Relaxed structures: P6422 TaSi2(10-11) on Fm-3m Au(111)

3 cells of TaSi2(10-11) on 15 of Au(111), with [01-1-1] along [3-41]; the film is strained by +1.6% and −2.5% in the plane and +0.6% along its normal. The learned potential PET-MAD placed the film on the substrate, for up to three pairs of terminations. DFT then relaxed up to 6 Å on each side of the interface, with the rest of the substrate held and the rest of the film rigid, and the same atoms of each slab alone.

The interface (75 Au, 72 Si and 36 Ta atoms), relaxed in r2SCAN+rVV10:
183
Lattice="-2.9074 10.0714 0 -10.1757 -2.5178 0 0 0 38.4" pbc="T T F"
Au -10.174 -0.842 6.939
Au -7.267 -0.842 6.939
Au -4.359 -0.842 6.939
Au -8.721 1.676 6.939
Au -5.813 1.676 6.939
Au -2.906 1.676 6.939
Au -10.174 4.194 6.939
Au -7.267 4.194 6.939
Au -4.359 4.194 6.939
Au -1.452 4.194 6.939
Au -11.628 6.712 6.939
Au -8.721 6.711 6.939
Au -5.813 6.711 6.939
Au -2.906 6.711 6.939
Au -4.359 9.229 6.939
Au -8.722 -0.004 9.366
Au -5.814 -0.004 9.366
Au -2.907 -0.004 9.366
Au -10.176 2.514 9.366
Au -7.268 2.514 9.366
Au -4.361 2.514 9.366
Au -1.454 2.514 9.366
Au -11.629 5.032 9.366
Au -8.722 5.032 9.366
Au -5.814 5.032 9.366
Au -2.907 5.032 9.366
Au -10.176 7.55 9.366
Au -7.268 7.55 9.366
Au -4.361 7.55 9.366
Au -2.907 10.067 9.366
Au -8.722 -1.679 11.738
Au -10.176 0.839 11.738
Au -7.268 0.839 11.738
Au -4.361 0.839 11.738
Au -1.454 0.839 11.738
Au -11.629 3.357 11.738
Au -8.722 3.357 11.738
Au -5.815 3.357 11.738
Au -2.907 3.357 11.738
Au -10.176 5.875 11.738
Au -7.268 5.875 11.738
Au -4.361 5.875 11.738
Au -8.722 8.393 11.738
Au -5.815 8.393 11.738
Au -2.907 8.393 11.738
Au -5.872 1.666 14.045
Au -8.665 6.653 14.039
Au -7.249 -0.847 14.062
Au -2.818 1.647 14.058
Au -8.776 1.686 14.141
Au -4.365 4.203 14.076
Au -11.628 6.728 14.068
Au -5.8 6.69 14.085
Au -2.909 6.692 14.076
Au -4.35 9.264 14.133
Au -10.135 -0.829 14.163
Au -4.31 -0.792 14.157
Au -10.148 4.195 14.178
Au -7.279 4.181 14.198
Au -1.477 4.203 14.179
Au -4.28 2.384 16.21
Au -9.971 7.405 16.326
Au -11.717 5.112 16.375
Au -7.194 7.525 16.405
Au -4.439 7.67 16.425
Au -5.864 0.01 16.473
Au -8.714 0.055 16.548
Au -7.394 2.49 16.529
Au -10.137 -2.502 16.602
Au -1.363 2.534 16.582
Au -10.382 2.553 16.631
Au -5.897 4.971 16.619
Au -3.069 4.899 16.672
Au -8.727 5.015 17.007
Au -3.06 -0.02 17.072
Si -8.136 -1.647 18.227
Si -5.641 2.641 18.23
Si -3.166 6.787 18.279
Si -1.058 1.108 18.666
Si -8.726 2.872 18.677
Si -6.327 7.015 18.714
Ta -8.416 8.476 18.749
Ta -3.098 2.626 18.77
Ta -10.808 4.304 18.84
Ta -7.404 0.737 19.25
Ta -4.954 4.936 19.36
Ta -12.743 6.62 19.377
Si -4.905 0.868 19.782
Ta -10.52 1.18 19.811
Si -2.442 5.056 19.826
Si -10.223 6.748 19.825
Ta -2.796 -0.537 19.882
Ta -8.126 5.341 19.88
Si -9.249 -0.959 20.318
Si -6.808 3.222 20.34
Si -4.387 7.419 20.324
Si -6.798 -1.026 21.021
Si -4.365 3.147 21.049
Si -2.208 1.897 21.052
Si -9.958 3.576 21.088
Si -12.12 4.831 21.076
Si -7.55 7.779 21.063
Si -8.72 1.487 21.648
Si -0.98 -0.185 21.682
Si -6.299 5.698 21.676
Si -3.95 0.264 22.142
Si -1.515 4.447 22.138
Ta -6.2 1.478 22.18
Ta -3.776 5.667 22.179
Si -9.28 6.139 22.155
Ta -11.535 7.364 22.174
Ta -10.497 -0.265 22.783
Ta -8.071 3.934 22.784
Ta -5.659 8.133 22.797
Si -7.994 -0.192 23.398
Ta -3.388 2.661 23.373
Si -5.572 3.998 23.406
Ta -11.144 4.331 23.389
Si -3.15 8.194 23.407
Ta -8.724 8.535 23.368
Si -2.114 0.491 23.9
Si -9.867 2.169 23.9
Si -7.444 6.366 23.9
Si -9.856 -2.077 24.527
Si -7.433 2.119 24.527
Si -5.01 6.316 24.527
Si -5.266 0.873 24.553
Si -2.844 5.07 24.553
Si -10.597 6.748 24.553
Si -1.58 2.979 25.179
Si -9.333 4.657 25.179
Si -6.91 8.854 25.179
Si -7.005 -0.782 25.673
Ta -9.249 0.435 25.712
Si -4.582 3.414 25.673
Ta -6.827 4.631 25.712
Si -12.335 5.093 25.673
Ta -4.404 8.828 25.712
Ta -3.378 1.224 26.294
Ta -11.131 2.902 26.294
Ta -8.708 7.099 26.294
Si -0.867 1.273 26.892
Ta -6.448 1.609 26.858
Si -8.62 2.952 26.892
Ta -4.025 5.805 26.858
Si -6.197 7.148 26.892
Ta -11.778 7.484 26.858
Si -5.19 -0.526 27.406
Si -2.767 3.67 27.406
Si -10.52 5.349 27.406
Si -2.749 -0.589 28.044
Si -10.502 1.089 28.044
Si -8.079 5.286 28.044
Si -8.34 -0.176 28.051
Si -5.917 4.02 28.051
Si -3.494 8.217 28.051
Si -4.652 1.92 28.697
Si -2.229 6.117 28.697
Si -9.982 7.795 28.697
Ta -2.129 1.906 29.114
Ta -9.882 3.585 29.114
Ta -7.459 7.781 29.114
Si -10.069 -1.834 29.193
Si -7.646 2.363 29.193
Si -5.223 6.559 29.193
Ta -6.431 0.151 29.771
Ta -4.008 4.347 29.771
Ta -11.761 6.026 29.771
Si -3.933 0.236 30.437
Ta -9.487 0.596 30.356
Si -1.51 4.433 30.437
Ta -7.064 4.792 30.356
Si -9.263 6.111 30.437
Ta -4.641 8.988 30.356
Si -8.196 -1.626 30.908
Si -5.773 2.571 30.908
Si -3.35 6.767 30.908
Si -1.008 1.304 31.454
Si -3.136 2.535 31.493
Si -8.761 2.983 31.454
Si -10.889 4.213 31.493
Si -6.338 7.179 31.454
Si -8.466 8.41 31.493

The strained slab of P6422 TaSi2(10-11) alone (72 Si and 36 Ta atoms), relaxed in r2SCAN+rVV10:
108
Lattice="-2.9074 10.0714 0 -10.1757 -2.5178 0 0 0 26.88" pbc="T T F"
Si -8.082 -1.629 6.772
Si -5.659 2.568 6.773
Si -3.236 6.763 6.772
Si -0.974 1.201 7.329
Si -8.726 2.879 7.329
Si -6.304 7.076 7.329
Ta -3.1 2.581 7.403
Ta -10.853 4.259 7.403
Ta -8.431 8.455 7.403
Ta -7.401 0.755 7.958
Ta -4.978 4.951 7.958
Ta -12.731 6.63 7.958
Si -4.879 0.854 8.302
Si -2.456 5.051 8.302
Si -10.209 6.729 8.302
Ta -2.755 -0.521 8.469
Ta -10.508 1.157 8.469
Ta -8.085 5.354 8.469
Si -9.184 -0.99 8.89
Si -6.761 3.207 8.89
Si -4.338 7.403 8.89
Si -6.777 -1.07 9.634
Si -4.354 3.126 9.634
Si -12.107 4.804 9.634
Si -2.184 1.897 9.662
Si -9.937 3.575 9.662
Si -7.514 7.772 9.662
Si -0.943 -0.19 10.269
Si -8.696 1.489 10.269
Si -6.273 5.685 10.269
Si -3.923 0.263 10.726
Si -1.501 4.459 10.726
Si -9.254 6.138 10.726
Ta -6.184 1.467 10.776
Ta -3.761 5.664 10.776
Ta -11.514 7.342 10.776
Ta -10.481 -0.261 11.398
Ta -8.058 3.935 11.398
Ta -5.635 8.132 11.398
Si -7.978 -0.208 11.999
Ta -3.37 2.654 11.974
Si -5.555 3.988 11.999
Ta -11.123 4.332 11.974
Si -3.132 8.184 11.999
Ta -8.7 8.529 11.974
Si -2.094 0.483 12.499
Si -9.847 2.161 12.499
Si -7.424 6.358 12.499
Si -9.836 -2.085 13.126
Si -7.413 2.111 13.126
Si -4.99 6.308 13.126
Si -5.246 0.865 13.152
Si -2.824 5.061 13.152
Si -10.577 6.74 13.152
Si -1.56 2.971 13.778
Si -9.313 4.649 13.778
Si -6.89 8.846 13.778
Si -6.984 -0.79 14.272
Ta -9.229 0.427 14.311
Si -4.562 3.406 14.272
Ta -6.807 4.623 14.311
Si -12.315 5.085 14.272
Ta -4.384 8.82 14.311
Ta -3.358 1.216 14.893
Ta -11.111 2.894 14.893
Ta -8.688 7.091 14.893
Si -0.847 1.265 15.491
Ta -6.428 1.601 15.457
Si -8.6 2.943 15.491
Ta -4.005 5.797 15.457
Si -6.177 7.14 15.491
Ta -11.758 7.476 15.457
Si -5.17 -0.534 16.005
Si -2.747 3.662 16.005
Si -10.5 5.34 16.005
Si -2.728 -0.597 16.643
Si -8.32 -0.184 16.65
Si -10.481 1.081 16.643
Si -5.897 4.012 16.65
Si -8.059 5.278 16.643
Si -3.474 8.209 16.65
Si -4.632 1.912 17.296
Si -2.209 6.109 17.296
Si -9.962 7.787 17.296
Ta -2.109 1.898 17.713
Ta -9.862 3.577 17.713
Ta -7.439 7.773 17.713
Si -10.049 -1.842 17.792
Si -7.626 2.355 17.792
Si -5.203 6.551 17.792
Ta -6.411 0.143 18.37
Ta -3.988 4.339 18.37
Ta -11.741 6.018 18.37
Si -3.913 0.228 19.036
Ta -9.467 0.587 18.955
Si -1.49 4.425 19.036
Ta -7.044 4.784 18.955
Si -9.243 6.103 19.036
Ta -4.621 8.98 18.955
Si -8.176 -1.634 19.507
Si -5.753 2.563 19.507
Si -3.33 6.759 19.507
Si -0.988 1.296 20.053
Si -3.116 2.527 20.091
Si -8.74 2.975 20.053
Si -10.869 4.205 20.091
Si -6.318 7.171 20.053
Si -8.446 8.402 20.091

The interface (75 Au, 72 Si and 36 Ta atoms), relaxed in r2SCAN+rVV10:
183
Lattice="-2.9074 10.0714 0 -10.1757 -2.5178 0 0 0 38.4" pbc="T T F"
Au -10.174 -0.842 6.81
Au -7.267 -0.842 6.81
Au -4.359 -0.842 6.81
Au -8.721 1.676 6.81
Au -5.813 1.676 6.81
Au -2.906 1.676 6.81
Au -10.174 4.194 6.81
Au -7.267 4.194 6.81
Au -4.359 4.194 6.81
Au -1.452 4.194 6.81
Au -11.628 6.712 6.81
Au -8.721 6.711 6.81
Au -5.813 6.711 6.81
Au -2.906 6.711 6.81
Au -4.359 9.229 6.81
Au -8.722 -0.004 9.238
Au -5.814 -0.004 9.238
Au -2.907 -0.004 9.238
Au -10.176 2.514 9.238
Au -7.268 2.514 9.238
Au -4.361 2.514 9.238
Au -1.454 2.514 9.238
Au -11.629 5.032 9.238
Au -8.722 5.032 9.238
Au -5.814 5.032 9.238
Au -2.907 5.032 9.238
Au -10.176 7.55 9.238
Au -7.268 7.55 9.238
Au -4.361 7.55 9.238
Au -2.907 10.067 9.238
Au -8.722 -1.679 11.609
Au -10.176 0.839 11.609
Au -7.268 0.839 11.609
Au -4.361 0.839 11.609
Au -1.454 0.839 11.609
Au -11.629 3.357 11.609
Au -8.722 3.357 11.609
Au -5.815 3.357 11.609
Au -2.907 3.357 11.609
Au -10.176 5.875 11.609
Au -7.268 5.875 11.609
Au -4.361 5.875 11.609
Au -8.722 8.393 11.609
Au -5.815 8.393 11.609
Au -2.907 8.393 11.609
Au -10.174 -0.786 13.845
Au -7.153 -0.921 13.936
Au -8.739 1.769 13.876
Au -4.269 4.111 13.887
Au -5.886 6.668 13.876
Au -5.837 1.645 14.012
Au -2.835 1.619 14.047
Au -7.357 4.172 13.983
Au -10.295 4.302 13.986
Au -8.793 6.661 14.012
Au -4.368 9.202 13.99
Au -4.323 -0.815 14.065
Au -1.478 4.216 14.061
Au -2.944 6.684 14.112
Au -11.689 6.778 14.172
Au -8.587 0.074 16.006
Au -5.659 4.786 16.089
Au -10.126 2.707 16.233
Au -0.318 0.57 16.278
Au -4.34 2.355 16.324
Au -4.714 7.42 16.259
Au -7.479 7.492 16.304
Au -7.19 2.504 16.491
Au -1.65 2.952 16.629
Au -9.162 5.214 16.599
Au -5.892 -0.083 16.678
Au -12.006 5.281 16.654
Au -3.101 -0.156 16.847
Au -3.046 5.261 16.936
Au -10.586 7.676 16.853
Si -3.818 8.974 17.838
Si -9.531 1.095 17.933
Si -7.106 5.4 17.858
Si -11.256 3.463 18.408
Si -3.408 1.755 18.498
Si -8.795 7.738 18.488
Si -6.638 1.958 18.908
Ta -8.656 3.456 18.976
Si -4.176 6.235 19.015
Ta -6.227 7.67 18.995
Si -8.948 -2.136 19.051
Ta -0.851 1.739 19.062
Ta -10.606 5.801 19.523
Ta -5.255 -0.046 19.596
Ta -2.865 4.137 19.6
Si -2.73 0.038 20.123
Ta -5.969 4.567 20.15
Ta -8.411 0.354 20.204
Si -10.553 1.756 20.166
Si -8.115 5.97 20.151
Ta -3.499 8.753 20.268
Si -4.673 2.416 20.556
Si -2.232 6.597 20.599
Si -9.984 8.306 20.642
Si -2.211 2.347 21.311
Si -7.799 2.774 21.316
Si -9.959 4.046 21.294
Si -5.378 6.972 21.336
Si -7.521 8.249 21.307
Si -10.227 -1.435 21.384
Si -6.545 0.704 21.953
Si -4.128 4.886 21.953
Si -11.844 6.577 21.985
Si -7.111 5.334 22.433
Ta -4.041 0.699 22.467
Si -9.543 1.147 22.457
Ta -1.617 4.894 22.475
Ta -9.352 6.574 22.485
Si -4.706 9.535 22.471
Ta -8.33 -1.049 23.084
Ta -5.916 3.142 23.064
Ta -3.482 7.327 23.071
Si -5.828 -1.001 23.692
Ta -1.229 1.865 23.655
Si -3.405 3.195 23.692
Ta -8.982 3.544 23.655
Si -11.158 4.874 23.692
Ta -6.559 7.74 23.655
Si -7.709 1.387 24.189
Si -5.286 5.583 24.189
Si -2.863 9.779 24.189
Si -3.109 0.09 24.842
Si -5.275 1.337 24.816
Si -10.862 1.769 24.842
Si -2.852 5.533 24.816
Si -8.439 5.965 24.842
Si -10.605 7.211 24.816
Si -9.598 -0.322 25.469
Si -7.175 3.875 25.469
Si -4.752 8.071 25.469
Ta -7.092 -0.348 26.002
Si -2.424 2.632 25.962
Ta -4.669 3.849 26.002
Si -10.177 4.31 25.962
Ta -12.422 5.527 26.002
Si -7.754 8.507 25.962
Ta -1.213 0.435 26.568
Ta -8.966 2.113 26.568
Ta -6.543 6.31 26.568
Si -8.899 -2.026 27.147
Ta -4.258 0.823 27.148
Si -6.476 2.171 27.147
Ta -1.836 5.02 27.148
Si -4.054 6.367 27.147
Ta -9.589 6.698 27.148
Si -10.77 0.331 27.706
Si -8.347 4.528 27.706
Si -5.924 8.724 27.706
Si -6.149 -0.96 28.314
Si -8.329 0.3 28.314
Si -3.726 3.237 28.314
Si -5.906 4.496 28.314
Si -11.479 4.915 28.314
Si -3.483 8.692 28.314
Si -2.458 1.141 29.01
Si -10.211 2.82 29.01
Si -7.788 7.016 29.01
Si -5.449 1.613 29.278
Si -3.026 5.809 29.278
Si -10.779 7.488 29.278
Ta -10.116 -1.42 29.484
Ta -7.693 2.776 29.484
Ta -5.271 6.973 29.484
Ta -4.313 -0.599 30.061
Ta -1.89 3.597 30.061
Ta -9.643 5.276 30.061
Ta -7.292 -0.217 30.595
Si -9.543 0.982 30.644
Ta -4.869 3.979 30.595
Si -7.12 5.178 30.644
Ta -2.446 8.176 30.595
Si -4.698 9.375 30.644
Si -3.438 1.714 31.229
Si -11.191 3.393 31.229
Si -8.768 7.589 31.229
Si -5.872 1.732 31.588
Si -3.45 5.928 31.588
Si -11.203 7.607 31.588

The strained slab of P6422 TaSi2(10-11) alone (72 Si and 36 Ta atoms), relaxed in r2SCAN+rVV10:
108
Lattice="-2.9074 10.0714 0 -10.1757 -2.5178 0 0 0 26.88" pbc="T T F"
Si -2.373 -0.257 6.594
Si -10.124 1.421 6.594
Si -7.701 5.617 6.594
Si -3.615 1.846 7.055
Si -11.367 3.524 7.055
Si -8.944 7.72 7.055
Si -9.017 -2.147 7.59
Ta -0.946 1.779 7.64
Si -6.593 2.049 7.59
Ta -8.699 3.458 7.64
Si -4.17 6.245 7.59
Ta -6.277 7.654 7.64
Ta -5.244 -0.05 8.187
Ta -2.822 4.146 8.187
Ta -10.575 5.825 8.188
Ta -8.408 0.36 8.739
Ta -5.986 4.556 8.739
Ta -3.563 8.753 8.739
Si -2.774 0.106 8.907
Si -10.527 1.784 8.907
Si -8.105 5.981 8.906
Si -4.666 2.434 9.229
Si -2.243 6.63 9.229
Si -9.996 8.309 9.229
Si -10.219 -1.426 9.941
Si -2.22 2.353 9.908
Si -7.796 2.77 9.941
Si -9.973 4.031 9.908
Si -5.373 6.967 9.941
Si -7.55 8.228 9.908
Si -6.567 0.683 10.545
Si -4.145 4.88 10.545
Si -11.898 6.558 10.545
Ta -4.056 0.699 11.098
Si -9.543 1.118 11.081
Ta -1.633 4.895 11.098
Si -7.121 5.314 11.081
Ta -9.386 6.573 11.098
Si -4.698 9.511 11.081
Ta -8.346 -1.065 11.688
Ta -5.923 3.132 11.688
Ta -3.5 7.328 11.688
Si -5.843 -1.011 12.305
Ta -1.244 1.855 12.268
Si -3.42 3.185 12.305
Ta -8.997 3.533 12.268
Si -11.173 4.864 12.305
Ta -6.574 7.73 12.268
Si -7.723 1.376 12.802
Si -5.301 5.572 12.802
Si -2.878 9.769 12.802
Si -5.29 1.326 13.429
Si -2.867 5.522 13.429
Si -10.62 7.201 13.429
Si -3.123 0.08 13.454
Si -10.876 1.758 13.454
Si -8.453 5.955 13.454
Si -9.613 -0.332 14.081
Si -7.19 3.864 14.081
Si -4.767 8.06 14.081
Ta -7.106 -0.358 14.614
Si -2.438 2.621 14.574
Ta -4.683 3.838 14.614
Si -10.191 4.3 14.574
Ta -12.436 5.517 14.614
Si -7.769 8.496 14.574
Ta -1.227 0.424 15.18
Ta -8.98 2.103 15.18
Ta -6.557 6.299 15.18
Si -8.914 -2.036 15.76
Ta -4.273 0.813 15.76
Si -6.491 2.16 15.76
Ta -1.85 5.009 15.76
Si -4.068 6.357 15.76
Ta -9.603 6.688 15.76
Si -10.784 0.321 16.318
Si -8.361 4.517 16.318
Si -5.939 8.714 16.318
Si -6.163 -0.97 16.927
Si -8.343 0.289 16.926
Si -3.741 3.226 16.927
Si -5.921 4.486 16.926
Si -11.494 4.905 16.927
Si -3.498 8.682 16.926
Si -2.473 1.131 17.622
Si -10.225 2.809 17.622
Si -7.803 7.006 17.622
Si -5.464 1.603 17.89
Si -3.041 5.799 17.89
Si -10.794 7.478 17.89
Ta -10.131 -1.43 18.097
Ta -7.708 2.766 18.097
Ta -5.285 6.962 18.097
Ta -4.327 -0.61 18.674
Ta -1.905 3.587 18.674
Ta -9.658 5.265 18.674
Ta -7.306 -0.228 19.207
Ta -4.883 3.969 19.207
Ta -2.461 8.165 19.207
Si -9.558 0.972 19.256
Si -7.135 5.168 19.256
Si -4.712 9.364 19.256
Si -3.453 1.704 19.841
Si -11.206 3.382 19.841
Si -8.783 7.579 19.841
Si -5.887 1.722 20.201
Si -3.464 5.918 20.201
Si -11.217 7.597 20.201

The interface (75 Au, 72 Si and 36 Ta atoms), relaxed in r2SCAN+rVV10:
183
Lattice="-2.9074 10.0714 0 -10.1757 -2.5178 0 0 0 38.4" pbc="T T F"
Au -10.174 -0.842 6.876
Au -7.267 -0.842 6.876
Au -4.359 -0.842 6.876
Au -8.721 1.676 6.876
Au -5.813 1.676 6.876
Au -2.906 1.676 6.876
Au -10.174 4.194 6.876
Au -7.267 4.194 6.876
Au -4.359 4.194 6.876
Au -1.452 4.194 6.876
Au -11.628 6.712 6.876
Au -8.721 6.711 6.876
Au -5.813 6.711 6.876
Au -2.906 6.711 6.876
Au -4.359 9.229 6.876
Au -8.722 -0.004 9.304
Au -5.814 -0.004 9.304
Au -2.907 -0.004 9.304
Au -10.176 2.514 9.304
Au -7.268 2.514 9.304
Au -4.361 2.514 9.304
Au -1.454 2.514 9.304
Au -11.629 5.032 9.304
Au -8.722 5.032 9.304
Au -5.814 5.032 9.304
Au -2.907 5.032 9.304
Au -10.176 7.55 9.304
Au -7.268 7.55 9.304
Au -4.361 7.55 9.304
Au -2.907 10.067 9.304
Au -8.722 -1.679 11.675
Au -10.176 0.839 11.675
Au -7.268 0.839 11.675
Au -4.361 0.839 11.675
Au -1.454 0.839 11.675
Au -11.629 3.357 11.675
Au -8.722 3.357 11.675
Au -5.815 3.357 11.675
Au -2.907 3.357 11.675
Au -10.176 5.875 11.675
Au -7.268 5.875 11.675
Au -4.361 5.875 11.675
Au -8.722 8.393 11.675
Au -5.815 8.393 11.675
Au -2.907 8.393 11.675
Au -5.731 1.609 13.944
Au -4.285 -0.865 14.012
Au -7.34 4.231 14.037
Au -1.473 4.245 14.02
Au -11.538 6.727 13.974
Au -8.731 6.712 14.037
Au -5.782 6.67 14.028
Au -2.878 6.875 13.978
Au -4.374 9.313 13.995
Au -7.298 -0.764 14.05
Au -10.19 -0.729 14.062
Au -8.77 1.71 14.079
Au -4.472 4.1 14.072
Au -2.895 1.714 14.236
Au -10.207 4.198 14.225
Au -7.055 2.465 16.143
Au -3.028 5.226 16.087
Au -12.957 7.529 16.148
Au -5.525 0.029 16.339
Au -7.378 7.564 16.385
Au -10.125 7.794 16.392
Au -4.524 7.828 16.373
Au -6.095 5.103 16.544
Au -1.49 2.855 16.57
Au -8.963 5.182 16.626
Au -8.782 0.156 16.657
Au -10.27 2.696 16.73
Au -2.8 0.381 16.785
Au -4.327 2.989 17.285
Au -12.032 4.906 17.347
Si -0.729 1.131 18.189
Si -6.241 1.518 18.241
Si -8.339 3.021 18.178
Si -3.858 5.809 18.25
Si -11.641 7.358 18.234
Si -5.959 7.126 18.306
Si -4.952 -0.551 18.768
Si -2.508 3.649 18.862
Si -10.197 5.357 18.873
Si -7.925 -0.137 19.15
Ta -10.152 1.073 19.298
Si -5.541 4.06 19.356
Ta -7.7 5.313 19.386
Si -3.149 8.23 19.427
Ta -5.332 9.442 19.425
Ta -9.677 7.733 19.913
Ta -4.34 1.839 19.991
Ta -1.907 6.025 19.99
Ta -9.819 -1.95 20.488
Si -1.829 1.889 20.494
Ta -7.387 2.248 20.487
Si -9.57 3.567 20.477
Si -7.163 7.776 20.493
Ta -4.952 6.429 20.564
Si -6.129 0.073 21.024
Si -3.689 4.265 21.047
Si -11.447 5.954 21.039
Si -9.242 0.451 21.641
Si -3.686 0.014 21.674
Si -1.236 4.198 21.66
Si -6.843 4.643 21.701
Si -8.995 5.921 21.661
Si -4.424 8.837 21.726
Si -8.007 -1.612 22.307
Si -5.585 2.572 22.331
Si -3.145 6.772 22.348
Si -0.815 1.335 22.805
Ta -3.074 2.536 22.85
Si -8.569 3.011 22.807
Ta -10.818 4.226 22.846
Si -6.162 7.207 22.824
Ta -8.412 8.423 22.855
Ta -7.386 0.811 23.438
Ta -12.706 6.691 23.445
Ta -4.958 5.011 23.451
Ta -2.695 -0.469 24.025
Ta -10.447 1.21 24.025
Ta -8.025 5.406 24.025
Si -4.871 0.862 24.062
Si -2.448 5.058 24.062
Si -10.201 6.736 24.062
Si -9.174 -0.948 24.559
Si -6.752 3.249 24.559
Si -4.329 7.445 24.559
Si -6.741 -0.998 25.186
Si -2.151 1.953 25.212
Si -4.318 3.199 25.186
Si -9.904 3.631 25.212
Si -12.071 4.877 25.186
Si -7.481 7.828 25.212
Si -0.888 -0.138 25.838
Si -8.641 1.54 25.838
Si -6.218 5.737 25.838
Si -3.892 0.289 26.314
Ta -6.127 1.511 26.332
Si -1.47 4.485 26.314
Ta -3.704 5.707 26.332
Si -9.223 6.164 26.314
Ta -11.457 7.386 26.332
Ta -10.43 -0.217 26.924
Ta -8.008 3.98 26.924
Ta -5.585 8.176 26.924
Ta -3.325 2.683 27.517
Ta -11.078 4.362 27.517
Ta -8.655 8.558 27.517
Si -7.914 -0.175 27.575
Si -5.491 4.021 27.575
Si -3.068 8.218 27.575
Si -2.07 0.532 28.035
Si -9.823 2.211 28.035
Si -7.4 6.407 28.035
Si -9.801 -2.018 28.65
Si -5.218 0.914 28.656
Si -7.378 2.178 28.65
Si -2.795 5.11 28.656
Si -4.956 6.375 28.65
Si -10.548 6.789 28.656
Si -1.545 3.026 29.391
Si -9.298 4.705 29.391
Si -6.875 8.901 29.391
Ta -9.186 0.48 29.812
Ta -6.763 4.676 29.812
Ta -4.34 8.873 29.812
Si -6.994 -0.717 30.184
Si -4.571 3.479 30.184
Si -12.324 5.158 30.184
Ta -3.341 1.27 30.348
Ta -11.094 2.949 30.348
Ta -8.671 7.145 30.348
Ta -6.356 1.699 30.894
Ta -3.933 5.896 30.894
Ta -11.686 7.574 30.894
Si -0.843 1.181 30.986
Si -8.596 2.86 30.986
Si -6.173 7.056 30.986
Si -5.038 -0.469 31.545
Si -2.615 3.727 31.545
Si -10.368 5.406 31.545

The strained slab of P6422 TaSi2(10-11) alone (72 Si and 36 Ta atoms), relaxed in r2SCAN+rVV10:
108
Lattice="-2.9074 10.0714 0 -10.1757 -2.5178 0 0 0 26.88" pbc="T T F"
Si -8.897 -1.469 6.74
Si -6.283 1.832 6.736
Si -3.991 6.813 6.666
Si -8.452 3.007 6.824
Si -6.298 7.277 6.822
Si -1.053 1.414 6.85
Si -2.502 3.624 7.447
Si -10.292 5.305 7.437
Si -5.032 -0.447 7.453
Si -7.695 0.167 7.774
Ta -2.449 -0.54 8
Ta -10.128 1.104 7.988
Si -5.676 4.007 7.995
Ta -7.759 5.374 8.005
Si -3.107 8.394 8.088
Ta -1.968 6.116 8.497
Ta -9.732 7.812 8.528
Ta -4.35 1.924 8.566
Si -9.613 3.633 9.091
Si -7.214 7.852 9.137
Ta -9.883 -1.887 9.21
Si -1.854 1.972 9.182
Ta -7.426 2.313 9.228
Ta -5.028 6.512 9.178
Si -3.728 4.356 9.592
Si -11.43 6.032 9.593
Si -6.135 0.152 9.673
Si -1.278 4.306 10.25
Si -3.703 0.087 10.279
Si -9.277 0.519 10.303
Si -6.867 4.721 10.329
Si -9.028 5.987 10.265
Si -4.452 8.899 10.329
Si -8.022 -1.541 10.932
Si -3.184 6.84 10.93
Si -5.596 2.658 10.957
Si -6.182 7.285 11.437
Si -0.846 1.421 11.465
Ta -3.1 2.643 11.477
Si -8.613 3.103 11.45
Ta -10.856 4.319 11.466
Ta -8.432 8.502 11.49
Ta -7.41 0.902 12.072
Ta -4.979 5.094 12.075
Ta -12.735 6.769 12.062
Ta -2.721 -0.378 12.653
Si -4.897 0.953 12.69
Ta -10.474 1.301 12.653
Si -2.474 5.149 12.69
Ta -8.051 5.497 12.653
Si -10.227 6.828 12.69
Si -9.201 -0.856 13.187
Si -6.778 3.34 13.187
Si -4.355 7.536 13.187
Si -6.767 -0.906 13.814
Si -2.178 2.044 13.84
Si -4.344 3.29 13.814
Si -9.931 3.722 13.84
Si -12.097 4.969 13.814
Si -7.508 7.919 13.84
Si -0.914 -0.047 14.467
Si -8.667 1.632 14.467
Si -6.244 5.828 14.467
Si -3.919 0.38 14.943
Si -1.496 4.577 14.943
Si -9.249 6.255 14.943
Ta -6.153 1.602 14.96
Ta -3.731 5.798 14.96
Ta -11.483 7.477 14.96
Ta -10.457 -0.126 15.553
Ta -8.034 4.071 15.553
Ta -5.611 8.267 15.553
Ta -5.774 -1.422 16.145
Ta -3.351 2.774 16.145
Ta -11.104 4.453 16.145
Si -7.94 -0.084 16.203
Si -5.517 4.112 16.203
Si -3.095 8.309 16.203
Si -2.096 0.623 16.663
Si -9.849 2.302 16.663
Si -7.426 6.498 16.663
Si -9.827 -1.927 17.279
Si -5.244 1.005 17.284
Si -7.405 2.27 17.279
Si -2.821 5.202 17.284
Si -4.982 6.466 17.279
Si -10.574 6.88 17.284
Si -1.572 3.117 18.02
Si -9.325 4.796 18.02
Si -6.902 8.992 18.02
Ta -9.212 0.571 18.44
Ta -6.789 4.767 18.44
Ta -4.366 8.964 18.44
Si -7.02 -0.626 18.813
Si -4.597 3.571 18.813
Si -12.35 5.249 18.813
Ta -3.367 1.361 18.976
Ta -11.12 3.04 18.976
Ta -8.697 7.236 18.976
Ta -6.383 1.79 19.522
Ta -3.96 5.987 19.522
Ta -11.713 7.665 19.522
Si -0.87 1.273 19.614
Si -8.623 2.951 19.614
Si -6.2 7.148 19.614
Si -5.064 -0.378 20.173
Si -2.641 3.819 20.173
Si -10.394 5.497 20.173
